Relaxed structures from a DFT study of these cases:
- tricarbonyl(trimethylenemethane)ruthenium adsorbed on a full inhibitor layer of trimethoxy(propyl)silane (bound by Si(nPr)(OMe)3 → SiC5H13O2* + CH3O*; 1.7 per nm²) on bare TiN(100)
- the reaction [CH3O]* + Ru(tmm)(CO)3 → [CH3O]Ru(tmm)(CO)2* + CO (Ru(tmm)(CO)3 = tricarbonyl(trimethylenemethane)ruthenium) at a full inhibitor layer of trimethoxy(propyl)silane (bound by Si(nPr)(OMe)3 → SiC5H13O2* + CH3O*; 1.7 per nm²) on bare TiN(100)
- the reaction Ru(tmm)(CO)3 → Ru(tmm)(CO)2* + CO* (Ru(tmm)(CO)3 = tricarbonyl(trimethylenemethane)ruthenium) at a full inhibitor layer of trimethoxy(propyl)silane (bound by Si(nPr)(OMe)3 → SiC5H13O2* + CH3O*; 1.7 per nm²) on bare TiN(100)
- tricarbonyl(trimethylenemethane)ruthenium adsorbed on a full inhibitor layer of trimethoxy(propyl)silane (bound by Si(nPr)(OMe)3 → SiC5H13O2* + CH3O*; 1.7 per nm²), less one molecule per cell, on bare TiN(100)
- the reaction Ru(tmm)(CO)3 → Ru(tmm)(CO)2* + CO* (Ru(tmm)(CO)3 = tricarbonyl(trimethylenemethane)ruthenium) at a full inhibitor layer of trimethoxy(propyl)silane (bound by Si(nPr)(OMe)3 → SiC5H13O2* + CH3O*; 1.7 per nm²), less one molecule per cell, on bare TiN(100)
- the reaction [CH3O]* + Ru(tmm)(CO)3 → [CH3O]Ru(tmm)(CO)2* + CO (Ru(tmm)(CO)3 = tricarbonyl(trimethylenemethane)ruthenium) at a full inhibitor layer of trimethoxy(propyl)silane (bound by Si(nPr)(OMe)3 → SiC5H13O2* + CH3O*; 1.7 per nm²), less one molecule per cell, on bare TiN(100)

They can include metastable forms and reference structures, such as a clean host or a free molecule. Learned potentials proposed many of the starting structures, and made any amorphous part.

A slab (C19H38N80O9RuSi2Ti80), relaxed in r2SCAN+rVV10 with the first 80 atoms held:
229
Lattice="13.3585 0 0 0 13.3585 0 0 0 27.5" pbc="T T F"
N 0 0 6
N 6.679 0 6
Ti 4.676 0.668 6
Ti 11.355 0.668 6
N 2.672 1.336 6
N 9.351 1.336 6
Ti 0.668 2.004 6
Ti 7.347 2.004 6
N 5.343 2.672 6
N 12.023 2.672 6
Ti 3.34 3.34 6
Ti 10.019 3.34 6
N 1.336 4.008 6
N 8.015 4.008 6
Ti 6.011 4.676 6
Ti 12.691 4.676 6
N 4.008 5.343 6
N 10.687 5.343 6
Ti 2.004 6.011 6
Ti 8.683 6.011 6
N 0 6.679 6
N 6.679 6.679 6
Ti 4.676 7.347 6
Ti 11.355 7.347 6
N 2.672 8.015 6
N 9.351 8.015 6
Ti 0.668 8.683 6
Ti 7.347 8.683 6
N 5.343 9.351 6
N 12.023 9.351 6
Ti 3.34 10.019 6
Ti 10.019 10.019 6
N 1.336 10.687 6
N 8.015 10.687 6
Ti 6.011 11.355 6
Ti 12.691 11.355 6
N 4.008 12.023 6
N 10.687 12.023 6
Ti 2.004 12.691 6
Ti 8.683 12.691 6
Ti 0 0 8.112
Ti 6.679 0 8.112
N 4.676 0.668 8.112
N 11.355 0.668 8.112
Ti 2.672 1.336 8.112
Ti 9.351 1.336 8.112
N 0.668 2.004 8.112
N 7.347 2.004 8.112
Ti 5.343 2.672 8.112
Ti 12.023 2.672 8.112
N 3.34 3.34 8.112
N 10.019 3.34 8.112
Ti 1.336 4.008 8.112
Ti 8.015 4.008 8.112
N 6.011 4.676 8.112
N 12.691 4.676 8.112
Ti 4.008 5.343 8.112
Ti 10.687 5.343 8.112
N 2.004 6.011 8.112
N 8.683 6.011 8.112
Ti 0 6.679 8.112
Ti 6.679 6.679 8.112
N 4.676 7.347 8.112
N 11.355 7.347 8.112
Ti 2.672 8.015 8.112
Ti 9.351 8.015 8.112
N 0.668 8.683 8.112
N 7.347 8.683 8.112
Ti 5.343 9.351 8.112
Ti 12.023 9.351 8.112
N 3.34 10.019 8.112
N 10.019 10.019 8.112
Ti 1.336 10.687 8.112
Ti 8.015 10.687 8.112
N 6.011 11.355 8.112
N 12.691 11.355 8.112
Ti 4.008 12.023 8.112
Ti 10.687 12.023 8.112
N 2.004 12.691 8.112
N 8.683 12.691 8.112
N 6.68 0 10.24
Ti 11.376 0.636 10.217
Ti 4.667 0.683 10.243
N 9.357 1.332 10.227
Ti 0.661 1.975 10.217
Ti 7.331 1.994 10.229
N 12.028 2.663 10.231
Ti 3.356 3.343 10.234
Ti 10.033 3.329 10.219
N 1.337 4.002 10.229
N 8.004 3.998 10.234
Ti 5.973 4.667 10.215
Ti 12.689 4.681 10.215
N 10.689 5.347 10.223
Ti 2.02 6.019 10.204
Ti 8.684 6.006 10.223
N 0.01 6.682 10.233
N 6.674 6.677 10.228
Ti 4.668 7.322 10.197
Ti 11.362 7.352 10.225
N 2.671 8.023 10.233
N 9.36 8.021 10.232
Ti 7.356 8.681 10.209
N 5.34 9.349 10.232
Ti 3.314 10.027 10.23
Ti 10.05 10.043 10.215
N 1.329 10.693 10.226
N 8.021 10.684 10.227
Ti 6.016 11.376 10.225
N 3.996 12.027 10.243
Ti 1.975 12.692 10.246
Ti 8.7 12.688 10.211
N 2.664 1.337 10.27
N 5.341 2.669 10.258
N 4.002 5.341 10.261
Ti 0.655 8.708 10.259
N 12.026 9.359 10.259
Ti 12.698 11.364 10.254
N 10.693 12.024 10.263
N 0.006 13.356 10.284
Ti 9.452 1.318 12.203
Ti 1.356 3.989 12.208
Ti 8.041 4.096 12.208
Ti 10.657 5.254 12.203
Ti 6.656 6.671 12.212
Ti 2.693 8.028 12.221
Ti 9.246 8.019 12.218
Ti 5.363 9.365 12.216
Ti 8.034 10.679 12.21
Ti 3.995 12.018 12.228
N 0.665 2.038 12.28
Ti 5.229 2.74 12.302
Ti 12.032 2.705 12.277
N 6.019 4.685 12.347
N 12.694 4.677 12.342
N 2.007 6.018 12.344
Ti 0.119 6.632 12.264
N 4.684 7.365 12.324
N 0.662 8.657 12.342
Ti 12.036 9.475 12.305
N 10.004 10.007 12.324
Ti 1.374 10.676 12.348
N 8.679 12.693 12.303
Ti 6.642 13.223 12.28
N 4.679 0.66 12.35
N 11.356 0.667 12.351
Ti 2.613 1.302 12.368
N 3.323 3.348 12.366
N 10.006 3.337 12.363
N 8.676 6.014 12.387
N 7.339 8.679 12.39
N 3.377 10.004 12.355
N 6.008 11.333 12.401
N 12.684 11.369 12.392
N 2.026 12.689 12.35
Ti 13.345 13.348 12.444
Ti 3.989 5.384 12.523
N 7.386 2.007 12.601
N 11.32 7.313 12.62
Ti 10.657 12.029 12.578
H 3.603 1.244 14.31
Si 7.2 1.822 14.286
Si 11.643 7.368 14.292
O 3.923 5.556 14.4
C 1.667 10.234 14.444
O 10.447 11.943 14.407
O 6.85 0.195 14.462
O 12.005 2.678 14.498
O 13.169 6.721 14.502
O 11.787 8.995 14.531
O 5.807 2.644 14.618
H 8.833 7.828 14.622
C 12.806 1.852 14.824
H 9.569 2.064 14.828
H 2.646 7.139 14.806
C 2.763 1.599 14.92
H 8.457 11.791 14.914
H 10.218 5.541 15.032
H 9.399 10.277 15.008
H 3.052 12.329 15.032
H 2.797 2.675 15.069
H 1.177 5.308 15.083
C 3.597 6.682 15.143
H 4.376 7.458 15.074
H 12.839 4.792 15.247
H 7.725 5.703 15.202
C 9.441 11.366 15.17
H 5.793 11.963 15.197
Ru 0.678 0.625 15.318
C 8.636 2.294 15.365
C 0.172 5.627 15.364
C 10.421 6.549 15.43
O 1.991 9.747 15.427
H 8.657 3.39 15.465
H 12.592 10.613 15.48
C 6.046 12.979 15.502
H 5.129 0.192 15.64
H 4.791 4.096 15.64
C 9.103 7.327 15.566
C 12.209 9.634 15.746
C 5.46 3.268 15.868
C 2.506 12.74 15.877
C 7.926 6.453 15.974
C 2.606 0.788 16.117
H 7.015 7.041 16.111
H 3.465 6.428 16.204
H 12.988 9.045 16.233
H 9.621 11.546 16.238
C 12.758 12.996 16.213
H 9.242 8.143 16.28
H 6.363 3.647 16.354
H 0.185 5.97 16.4
H 10.86 6.376 16.419
H 11.352 9.757 16.409
H 6.615 12.948 16.432
H 4.965 2.542 16.515
H 8.792 0.551 16.616
C 8.709 1.634 16.749
H 2.365 12.067 16.716
H 8.135 5.926 16.909
O 12.002 12.481 16.928
H 10.836 1.928 17.025
C 1.848 1.347 17.168
H 7.783 1.811 17.308
H 1.812 2.423 17.283
C 9.902 2.135 17.552
H 9.838 3.216 17.707
H 1.615 0.751 18.042
H 9.957 1.655 18.53

A slab (C19H38N80O9RuSi2Ti80), relaxed in r2SCAN+rVV10 with the first 80 atoms held:
229
Lattice="13.3585 0 0 0 13.3585 0 0 0 27.5" pbc="T T F"
N 0 0 6
N 6.679 0 6
Ti 4.676 0.668 6
Ti 11.355 0.668 6
N 2.672 1.336 6
N 9.351 1.336 6
Ti 0.668 2.004 6
Ti 7.347 2.004 6
N 5.343 2.672 6
N 12.023 2.672 6
Ti 3.34 3.34 6
Ti 10.019 3.34 6
N 1.336 4.008 6
N 8.015 4.008 6
Ti 6.011 4.676 6
Ti 12.691 4.676 6
N 4.008 5.343 6
N 10.687 5.343 6
Ti 2.004 6.011 6
Ti 8.683 6.011 6
N 0 6.679 6
N 6.679 6.679 6
Ti 4.676 7.347 6
Ti 11.355 7.347 6
N 2.672 8.015 6
N 9.351 8.015 6
Ti 0.668 8.683 6
Ti 7.347 8.683 6
N 5.343 9.351 6
N 12.023 9.351 6
Ti 3.34 10.019 6
Ti 10.019 10.019 6
N 1.336 10.687 6
N 8.015 10.687 6
Ti 6.011 11.355 6
Ti 12.691 11.355 6
N 4.008 12.023 6
N 10.687 12.023 6
Ti 2.004 12.691 6
Ti 8.683 12.691 6
Ti 0 0 8.112
Ti 6.679 0 8.112
N 4.676 0.668 8.112
N 11.355 0.668 8.112
Ti 2.672 1.336 8.112
Ti 9.351 1.336 8.112
N 0.668 2.004 8.112
N 7.347 2.004 8.112
Ti 5.343 2.672 8.112
Ti 12.023 2.672 8.112
N 3.34 3.34 8.112
N 10.019 3.34 8.112
Ti 1.336 4.008 8.112
Ti 8.015 4.008 8.112
N 6.011 4.676 8.112
N 12.691 4.676 8.112
Ti 4.008 5.343 8.112
Ti 10.687 5.343 8.112
N 2.004 6.011 8.112
N 8.683 6.011 8.112
Ti 0 6.679 8.112
Ti 6.679 6.679 8.112
N 4.676 7.347 8.112
N 11.355 7.347 8.112
Ti 2.672 8.015 8.112
Ti 9.351 8.015 8.112
N 0.668 8.683 8.112
N 7.347 8.683 8.112
Ti 5.343 9.351 8.112
Ti 12.023 9.351 8.112
N 3.34 10.019 8.112
N 10.019 10.019 8.112
Ti 1.336 10.687 8.112
Ti 8.015 10.687 8.112
N 6.011 11.355 8.112
N 12.691 11.355 8.112
Ti 4.008 12.023 8.112
Ti 10.687 12.023 8.112
N 2.004 12.691 8.112
N 8.683 12.691 8.112
Ti 11.369 0.641 10.239
Ti 4.688 0.675 10.234
N 2.667 1.34 10.238
Ti 0.642 1.981 10.232
Ti 7.331 2.003 10.17
N 5.343 2.67 10.24
Ti 10.026 3.332 10.231
Ti 3.355 3.353 10.223
N 1.334 4.003 10.232
N 8.003 3.997 10.242
Ti 5.979 4.667 10.217
Ti 12.689 4.691 10.231
N 10.69 5.349 10.24
Ti 2.017 6.018 10.201
Ti 8.684 6.003 10.232
N 0.004 6.677 10.232
N 6.677 6.678 10.234
Ti 4.671 7.32 10.201
Ti 11.358 7.35 10.167
N 2.674 8.02 10.23
N 9.36 8.017 10.243
Ti 0.645 8.674 10.229
Ti 7.354 8.688 10.217
N 5.35 9.349 10.236
N 12.022 9.354 10.243
Ti 3.353 10.015 10.204
Ti 10.046 10.032 10.227
N 1.335 10.684 10.24
N 8.025 10.688 10.235
Ti 6.03 11.378 10.231
Ti 12.675 11.37 10.242
N 4.007 12.024 10.232
Ti 1.976 12.698 10.224
Ti 8.692 12.694 10.232
N 13.354 13.356 10.217
N 6.689 0.008 10.252
N 9.349 1.336 10.252
N 12.022 2.667 10.251
N 4.002 5.343 10.258
N 10.685 12.026 10.286
Ti 2.647 1.305 12.229
Ti 9.43 1.324 12.242
Ti 1.353 3.984 12.215
Ti 8.042 4.092 12.232
Ti 10.661 5.263 12.226
Ti 6.656 6.67 12.217
Ti 2.691 8.038 12.214
Ti 9.254 8.013 12.235
Ti 5.368 9.37 12.225
Ti 1.372 10.67 12.219
Ti 8.047 10.686 12.231
Ti 3.997 12.015 12.214
N 0.671 2.039 12.326
Ti 5.2 2.737 12.286
Ti 12.029 2.695 12.283
N 6.009 4.685 12.34
N 2.004 6.025 12.337
Ti 0.123 6.63 12.265
N 4.683 7.369 12.334
N 0.68 8.685 12.348
Ti 12.046 9.48 12.291
N 10.027 10.002 12.329
N 2.044 12.659 12.319
Ti 6.653 13.238 12.303
Ti 0.003 13.341 12.337
N 4.665 0.657 12.352
N 11.34 0.675 12.374
N 3.31 3.338 12.37
N 10.011 3.34 12.389
N 12.694 4.676 12.375
N 8.674 6.017 12.391
N 7.347 8.68 12.4
N 3.349 10.014 12.386
N 6.011 11.342 12.407
N 12.703 11.344 12.384
N 8.68 12.701 12.353
Ti 3.983 5.389 12.501
Ti 10.66 12.038 12.491
N 7.377 2.052 12.746
N 11.302 7.299 12.746
C 0.841 0.331 14.26
Si 6.94 1.918 14.381
O 5.408 2.564 14.443
O 3.894 5.515 14.394
Si 11.771 7.46 14.366
H 9.219 10.366 14.39
O 13.285 6.758 14.508
O 12.015 9.107 14.472
O 6.774 0.259 14.564
H 8.412 4.607 14.583
O 10.537 11.954 14.576
O 11.802 2.479 14.775
H 2.8 7.218 14.844
O 1.652 0.704 15
H 8.687 6.973 15.029
H 0.589 9.597 15.029
C 9.416 11.232 15.039
H 5.958 4.818 15.15
H 1.294 5.359 15.102
H 4.552 7.333 15.126
H 8.52 11.868 15.069
H 4.85 13.019 15.052
H 12.961 4.799 15.157
C 3.694 6.644 15.169
H 9.377 8.571 15.218
C 11.461 1.493 15.304
C 0.268 5.643 15.344
C 12.914 9.785 15.342
H 12.673 10.843 15.271
H 3.78 1.754 15.428
H 3.899 3.54 15.408
C 4.453 2.607 15.507
H 6.168 11.921 15.536
C 5.865 12.965 15.456
C 8.036 4.301 15.575
H 8.962 2.351 15.656
C 7.953 2.771 15.682
C 9.306 7.585 15.692
C 10.702 6.955 15.788
C 6.738 5.033 15.878
H 10.639 5.868 15.901
H 6.889 6.113 15.882
H 9.585 10.835 16.047
H 3.53 6.373 16.222
H 8.815 4.639 16.267
Ru 11.037 13.344 16.323
H 5.897 0.067 16.445
H 0.215 5.94 16.394
H 12.786 9.435 16.372
H 4.969 2.584 16.47
H 7.557 2.506 16.669
H 11.212 7.319 16.693
H 0.23 11.943 16.685
C 9.234 0.184 16.8
H 6.365 4.759 16.87
H 7.635 8.195 16.944
H 0.459 0.375 16.986
C 8.631 7.759 17.046
C 13.16 12.877 17.021
O 8.242 0.262 17.391
H 8.531 6.802 17.564
H 11.512 10.837 17.616
H 9.222 8.423 17.682
C 11.191 11.811 17.968
C 12.14 12.873 18.013
H 12.238 1.672 18.215
C 11.579 0.813 18.26
H 10.365 11.816 18.669
H 10.747 0.901 18.949

A slab (C18H38N80O8RuSi2Ti80), relaxed in r2SCAN+rVV10 with the first 80 atoms held:
227
Lattice="13.3585 0 0 0 13.3585 0 0 0 27.5" pbc="T T F"
N 0 0 6
N 6.679 0 6
Ti 4.676 0.668 6
Ti 11.355 0.668 6
N 2.672 1.336 6
N 9.351 1.336 6
Ti 0.668 2.004 6
Ti 7.347 2.004 6
N 5.343 2.672 6
N 12.023 2.672 6
Ti 3.34 3.34 6
Ti 10.019 3.34 6
N 1.336 4.008 6
N 8.015 4.008 6
Ti 6.011 4.676 6
Ti 12.691 4.676 6
N 4.008 5.343 6
N 10.687 5.343 6
Ti 2.004 6.011 6
Ti 8.683 6.011 6
N 0 6.679 6
N 6.679 6.679 6
Ti 4.676 7.347 6
Ti 11.355 7.347 6
N 2.672 8.015 6
N 9.351 8.015 6
Ti 0.668 8.683 6
Ti 7.347 8.683 6
N 5.343 9.351 6
N 12.023 9.351 6
Ti 3.34 10.019 6
Ti 10.019 10.019 6
N 1.336 10.687 6
N 8.015 10.687 6
Ti 6.011 11.355 6
Ti 12.691 11.355 6
N 4.008 12.023 6
N 10.687 12.023 6
Ti 2.004 12.691 6
Ti 8.683 12.691 6
Ti 0 0 8.112
Ti 6.679 0 8.112
N 4.676 0.668 8.112
N 11.355 0.668 8.112
Ti 2.672 1.336 8.112
Ti 9.351 1.336 8.112
N 0.668 2.004 8.112
N 7.347 2.004 8.112
Ti 5.343 2.672 8.112
Ti 12.023 2.672 8.112
N 3.34 3.34 8.112
N 10.019 3.34 8.112
Ti 1.336 4.008 8.112
Ti 8.015 4.008 8.112
N 6.011 4.676 8.112
N 12.691 4.676 8.112
Ti 4.008 5.343 8.112
Ti 10.687 5.343 8.112
N 2.004 6.011 8.112
N 8.683 6.011 8.112
Ti 0 6.679 8.112
Ti 6.679 6.679 8.112
N 4.676 7.347 8.112
N 11.355 7.347 8.112
Ti 2.672 8.015 8.112
Ti 9.351 8.015 8.112
N 0.668 8.683 8.112
N 7.347 8.683 8.112
Ti 5.343 9.351 8.112
Ti 12.023 9.351 8.112
N 3.34 10.019 8.112
N 10.019 10.019 8.112
Ti 1.336 10.687 8.112
Ti 8.015 10.687 8.112
N 6.011 11.355 8.112
N 12.691 11.355 8.112
Ti 4.008 12.023 8.112
Ti 10.687 12.023 8.112
N 2.004 12.691 8.112
N 8.683 12.691 8.112
N 0 0.001 10.239
N 6.69 0.005 10.247
Ti 4.693 0.675 10.233
Ti 11.352 0.652 10.224
N 2.667 1.34 10.236
N 9.343 1.335 10.246
Ti 0.65 2.005 10.213
Ti 7.332 1.997 10.165
N 5.346 2.668 10.241
N 12.024 2.67 10.228
Ti 10.028 3.328 10.223
Ti 3.361 3.356 10.222
N 1.338 4.005 10.232
N 8.003 3.996 10.246
Ti 5.977 4.665 10.218
Ti 12.69 4.69 10.222
N 10.687 5.348 10.233
Ti 2.018 6.011 10.209
Ti 8.681 6.007 10.231
N 0.007 6.678 10.232
N 6.675 6.676 10.234
Ti 4.669 7.317 10.205
Ti 11.359 7.354 10.196
N 2.673 8.018 10.233
N 9.357 8.019 10.241
Ti 0.646 8.678 10.232
Ti 7.352 8.686 10.214
N 5.346 9.347 10.237
N 12.021 9.353 10.242
Ti 3.347 10.014 10.205
Ti 10.045 10.034 10.234
N 1.334 10.686 10.235
N 8.022 10.686 10.238
Ti 6.018 11.377 10.233
Ti 12.671 11.356 10.23
N 4.006 12.024 10.234
Ti 1.998 12.69 10.208
Ti 8.693 12.691 10.232
N 4.003 5.342 10.262
N 10.686 12.027 10.276
Ti 2.648 1.306 12.213
Ti 9.432 1.321 12.233
Ti 1.352 3.98 12.216
Ti 8.037 4.086 12.23
Ti 10.656 5.254 12.211
Ti 6.653 6.666 12.218
Ti 2.689 8.038 12.218
Ti 9.244 8.022 12.234
Ti 5.361 9.367 12.226
Ti 1.368 10.688 12.215
Ti 8.045 10.687 12.227
Ti 3.986 12.015 12.219
N 11.354 0.682 12.349
Ti 5.21 2.73 12.286
Ti 12.04 2.699 12.262
N 6.015 4.678 12.345
Ti 0.125 6.625 12.26
N 4.68 7.365 12.341
Ti 12.049 9.487 12.287
Ti 6.648 13.224 12.296
Ti 13.342 13.35 12.25
N 4.66 0.655 12.356
N 0.674 2 12.375
N 3.314 3.328 12.375
N 10.007 3.336 12.369
N 12.697 4.679 12.352
N 2.007 6.021 12.353
N 8.672 6.01 12.398
N 0.679 8.691 12.35
N 7.338 8.68 12.398
N 3.342 10.016 12.388
N 10.015 10.01 12.362
N 6.006 11.337 12.409
N 12.717 11.365 12.378
N 2.006 12.689 12.374
N 8.686 12.696 12.364
Ti 3.986 5.378 12.513
Ti 10.681 12.048 12.464
N 11.31 7.298 12.673
N 7.385 2.04 12.759
Si 11.716 7.429 14.311
Si 6.953 1.848 14.385
O 3.942 5.462 14.413
O 6.782 0.19 14.527
O 5.437 2.536 14.46
O 13.234 6.756 14.499
O 11.947 9.071 14.452
O 11.857 2.831 14.597
O 10.81 12.119 14.567
H 9.351 10.655 14.662
H 8.55 4.43 14.834
H 2.923 7.197 14.921
H 9.293 8.517 14.928
H 1.234 0.623 14.979
C 11.729 1.723 14.967
H 8.535 6.936 14.963
H 1.284 5.412 15.114
H 0.978 12.17 15.093
H 3.745 1.615 15.208
C 3.799 6.581 15.215
H 4.681 7.24 15.165
H 0.474 9.451 15.222
H 6.111 4.697 15.33
H 12.962 4.835 15.266
H 12.607 10.765 15.32
C 9.78 11.465 15.271
H 4.998 12.863 15.334
C 4.412 2.451 15.446
H 3.862 3.392 15.424
C 0.264 5.695 15.38
C 12.782 9.697 15.414
C 9.201 7.597 15.525
H 6.396 11.771 15.456
H 8.972 12.161 15.538
C 6.075 12.811 15.519
C 0.727 13.156 15.469
H 9.012 2.072 15.604
C 8.021 2.523 15.736
C 10.573 6.913 15.671
C 8.15 4.054 15.791
H 10.468 5.827 15.75
Ru 11.889 0.176 15.943
C 6.853 4.782 16.125
H 10.161 11.009 16.196
H 7.033 5.844 16.293
H 3.65 6.294 16.267
H 4.849 2.293 16.436
H 0.247 6.05 16.413
H 12.508 9.365 16.421
H 8.915 4.306 16.534
H 6.298 13.199 16.517
H 11.053 7.234 16.607
H 0.379 2.117 16.724
H 7.664 2.152 16.706
H 7.578 8.404 16.726
C 8.574 7.976 16.86
C 0.379 13.307 16.851
H 6.413 4.381 17.044
C 10.434 0.429 17.107
C 13.287 1.259 17.213
H 13.252 11.227 17.216
H 9.191 8.716 17.377
H 8.483 7.104 17.513
C 13.019 12.248 17.476
O 9.664 0.626 17.942
H 12.94 1.428 18.225
H 12.667 12.404 18.489
